Relaxed structures: Fm-3m Mg2Ge(110) on Fd-3m Ge(110)

3 cells of Mg2Ge(110) on 4 of Ge(110), with [1-1-2] along [1-10]; the film is strained by +3.0% and +3.0% in the plane and −1.3% along its normal. The learned potential PET-MAD placed the film on the substrate, for up to three pairs of terminations. DFT then relaxed up to 6 Å on each side of the interface, with the rest of the substrate held and the rest of the film rigid, and the same atoms of each slab alone.

The interface (118 Ge, 8 H and 60 Mg atoms), relaxed in r2SCAN+rVV10:
186
Lattice="8.0016 0 0 0 11.316 0 0 0 57.6" pbc="T T F"
H 0.011 1.942 7.17
H 4.012 1.942 7.17
H 2.002 5.136 7.167
H 6.002 5.136 7.167
H 0.011 7.6 7.17
H 4.012 7.6 7.17
H 2.002 10.794 7.167
H 6.002 10.794 7.167
Ge 0.004 2.852 8.412
Ge 4.005 2.852 8.412
Ge 2.004 4.229 8.412
Ge 6.005 4.229 8.412
Ge 0.004 8.509 8.412
Ge 4.005 8.509 8.412
Ge 2.004 9.887 8.412
Ge 6.005 9.887 8.412
Ge 2.004 0.001 10.384
Ge 6.005 0.001 10.384
Ge 0.004 1.418 10.383
Ge 4.005 1.418 10.383
Ge 2.004 5.659 10.384
Ge 6.005 5.659 10.384
Ge 0.004 7.076 10.383
Ge 4.005 7.076 10.383
Ge 0.002 2.829 12.386
Ge 4.003 2.829 12.386
Ge 2.003 4.246 12.386
Ge 6.004 4.246 12.386
Ge 0.002 8.487 12.386
Ge 4.003 8.487 12.386
Ge 2.003 9.904 12.386
Ge 6.004 9.904 12.386
Ge 2 0 14.387
Ge 6.001 0 14.387
Ge 0 1.414 14.387
Ge 4.001 1.414 14.387
Ge 2 5.658 14.387
Ge 6.001 5.658 14.387
Ge 0 7.073 14.387
Ge 4.001 7.073 14.387
Ge 0 2.829 16.387
Ge 4.001 2.829 16.387
Ge 2 4.244 16.387
Ge 6.001 4.244 16.387
Ge 0 8.487 16.387
Ge 4.001 8.487 16.387
Ge 2 9.902 16.387
Ge 6.001 9.902 16.387
Ge 2 0 18.387
Ge 6.001 0 18.387
Ge 0 1.414 18.387
Ge 4.001 1.414 18.387
Ge 2 5.658 18.387
Ge 6.001 5.658 18.387
Ge 0 7.073 18.387
Ge 4.001 7.073 18.387
Ge 0 2.829 20.388
Ge 4.001 2.829 20.388
Ge 2 4.244 20.388
Ge 6.001 4.244 20.388
Ge 0 8.487 20.388
Ge 4.001 8.487 20.388
Ge 2 9.902 20.388
Ge 6.001 9.902 20.388
Ge 2 0 22.388
Ge 6.001 0 22.388
Ge 0 1.414 22.388
Ge 4.001 1.414 22.388
Ge 2 5.658 22.388
Ge 6.001 5.658 22.388
Ge 0 7.073 22.388
Ge 4.001 7.073 22.388
Ge 4 2.852 24.357
Ge 7.971 2.853 24.365
Ge 1.986 4.233 24.382
Ge 5.985 4.273 24.393
Ge 3.969 8.443 24.438
Ge 7.988 8.451 24.403
Ge 1.976 9.876 24.369
Ge 5.98 9.864 24.415
Ge 1.974 0.019 26.311
Ge 7.972 1.415 26.338
Ge 3.944 1.462 26.345
Ge 5.944 0.071 26.359
Ge 3.952 6.94 26.425
Ge 0.019 7.033 26.407
Ge 1.958 5.522 26.461
Ge 6.006 5.603 26.456
Ge 3.878 8.61 28.244
Ge 6.015 9.759 28.235
Ge 7.874 2.737 28.403
Ge 4.034 2.596 28.501
Ge 2.019 4.098 28.507
Ge 5.889 4.287 28.536
Ge 0.088 8.342 28.473
Ge 1.944 10.197 28.455
Mg 2.164 1.232 30.104
Mg 5.041 0.594 30.276
Mg 4.911 6.032 30.444
Mg 1.992 7.96 30.43
Mg 7.644 10.062 30.53
Ge 7.548 1.496 30.611
Ge 2.257 5.346 30.626
Ge 4.86 8.922 30.595
Mg 7.714 4.292 30.743
Ge 3.541 1.363 32.637
Mg 3.469 4.123 32.62
Mg 6.137 2.411 32.743
Mg 6.258 7.944 32.717
Ge 0.84 9.005 32.731
Mg 3.459 9.953 32.665
Mg 0.902 0.537 32.81
Ge 6.181 5.195 32.774
Mg 0.841 6.173 32.787
Mg 4.833 0.429 34.885
Ge 7.503 1.421 34.932
Mg 2.204 2.365 34.919
Mg 7.536 4.242 34.942
Ge 2.199 5.177 34.918
Mg 4.832 6.115 34.92
Mg 2.207 8.021 34.929
Ge 4.846 8.941 34.889
Mg 7.488 9.916 34.929
Mg 0.857 0.464 37.139
Ge 3.517 1.41 37.139
Mg 6.179 2.358 37.138
Mg 3.524 4.236 37.139
Ge 6.184 5.182 37.139
Mg 0.844 6.13 37.138
Mg 6.191 8.008 37.139
Ge 0.85 8.954 37.139
Mg 3.511 9.902 37.138
Mg 4.858 0.464 39.351
Ge 7.518 1.41 39.351
Mg 2.178 2.358 39.351
Mg 7.525 4.236 39.351
Ge 2.183 5.182 39.351
Mg 4.845 6.13 39.351
Mg 2.19 8.008 39.351
Ge 4.85 8.954 39.351
Mg 7.512 9.902 39.351
Mg 0.857 0.464 41.564
Ge 3.517 1.41 41.564
Mg 6.179 2.358 41.563
Mg 3.524 4.236 41.564
Ge 6.184 5.182 41.564
Mg 0.844 6.13 41.563
Mg 6.191 8.008 41.564
Ge 0.85 8.954 41.564
Mg 3.511 9.902 41.563
Mg 4.858 0.464 43.776
Ge 7.518 1.41 43.777
Mg 2.178 2.358 43.776
Mg 7.525 4.236 43.776
Ge 2.183 5.182 43.777
Mg 4.845 6.13 43.776
Mg 2.19 8.008 43.776
Ge 4.85 8.954 43.777
Mg 7.512 9.902 43.776
Mg 0.857 0.464 45.989
Ge 3.517 1.41 45.989
Mg 6.179 2.358 45.989
Mg 3.524 4.236 45.989
Ge 6.184 5.182 45.989
Mg 0.844 6.13 45.989
Mg 6.191 8.008 45.989
Ge 0.85 8.954 45.989
Mg 3.511 9.902 45.989
Mg 4.841 0.475 48.218
Mg 2.193 2.346 48.221
Mg 7.508 4.247 48.218
Mg 4.86 6.118 48.221
Mg 2.173 8.018 48.218
Mg 7.527 9.89 48.221
Ge 7.517 1.409 48.265
Ge 2.183 5.181 48.265
Ge 4.85 8.953 48.265
Mg 0.99 0.369 50.319
Mg 6.04 2.45 50.317
Mg 3.657 4.141 50.319
Mg 0.705 6.222 50.317
Mg 6.324 7.913 50.319
Mg 3.373 9.994 50.317
Ge 3.514 1.406 50.416
Ge 6.181 5.178 50.416
Ge 0.847 8.95 50.416

The strained slab of Fm-3m Mg2Ge(110) alone (30 Ge and 60 Mg atoms), relaxed in r2SCAN+rVV10:
90
Lattice="8.0016 0 0 0 11.316 0 0 0 33.6" pbc="T T F"
Ge 7.38 1.205 6.81
Ge 2.046 4.977 6.81
Ge 4.713 8.749 6.81
Mg 4.848 0.166 6.932
Mg 1.91 2.244 6.933
Mg 7.516 3.938 6.932
Mg 4.578 6.016 6.933
Mg 2.181 7.71 6.932
Mg 7.245 9.788 6.933
Mg 0.697 0.273 9.036
Ge 3.38 1.205 8.989
Mg 6.063 2.138 9.036
Mg 3.364 4.045 9.036
Ge 6.047 4.977 8.989
Mg 0.729 5.91 9.036
Mg 6.031 7.817 9.036
Ge 0.713 8.749 8.989
Mg 3.396 9.681 9.036
Mg 4.728 0.251 11.251
Ge 7.381 1.207 11.278
Mg 2.033 2.163 11.251
Mg 7.395 4.023 11.251
Ge 2.047 4.979 11.278
Mg 4.7 5.935 11.251
Mg 2.061 7.795 11.251
Ge 4.714 8.751 11.278
Mg 7.368 9.707 11.251
Mg 0.72 0.262 13.47
Ge 3.38 1.208 13.47
Mg 6.042 2.156 13.47
Mg 3.388 4.034 13.47
Ge 6.048 4.98 13.47
Mg 0.708 5.928 13.47
Mg 6.055 7.806 13.47
Ge 0.713 8.752 13.47
Mg 3.375 9.7 13.47
Mg 4.721 0.262 15.683
Ge 7.381 1.208 15.683
Mg 2.042 2.156 15.682
Mg 7.388 4.034 15.683
Ge 2.047 4.98 15.683
Mg 4.709 5.928 15.682
Mg 2.054 7.806 15.683
Ge 4.714 8.752 15.683
Mg 7.376 9.7 15.682
Mg 0.72 0.262 17.895
Ge 3.38 1.208 17.896
Mg 6.042 2.156 17.895
Mg 3.388 4.034 17.895
Ge 6.048 4.98 17.896
Mg 0.708 5.928 17.895
Mg 6.055 7.806 17.895
Ge 0.713 8.752 17.896
Mg 3.375 9.7 17.895
Mg 4.721 0.262 20.108
Ge 7.381 1.208 20.108
Mg 2.042 2.156 20.108
Mg 7.388 4.034 20.108
Ge 2.047 4.98 20.108
Mg 4.709 5.928 20.108
Mg 2.054 7.806 20.108
Ge 4.714 8.752 20.108
Mg 7.376 9.7 20.108
Mg 0.72 0.262 22.321
Ge 3.38 1.208 22.321
Mg 6.042 2.156 22.32
Mg 3.388 4.034 22.321
Ge 6.048 4.98 22.321
Mg 0.708 5.928 22.32
Mg 6.055 7.806 22.321
Ge 0.713 8.752 22.321
Mg 3.375 9.7 22.32
Mg 4.704 0.272 24.55
Mg 7.372 4.044 24.55
Mg 2.037 7.816 24.55
Ge 7.381 1.207 24.596
Mg 2.057 2.144 24.552
Ge 2.047 4.979 24.596
Mg 4.724 5.916 24.552
Ge 4.714 8.751 24.596
Mg 7.391 9.688 24.552
Mg 5.903 2.248 26.649
Mg 0.569 6.02 26.649
Mg 3.236 9.792 26.649
Mg 0.854 0.167 26.651
Ge 3.378 1.204 26.747
Mg 3.521 3.939 26.651
Ge 6.045 4.976 26.747
Mg 6.188 7.711 26.651
Ge 0.711 8.748 26.747
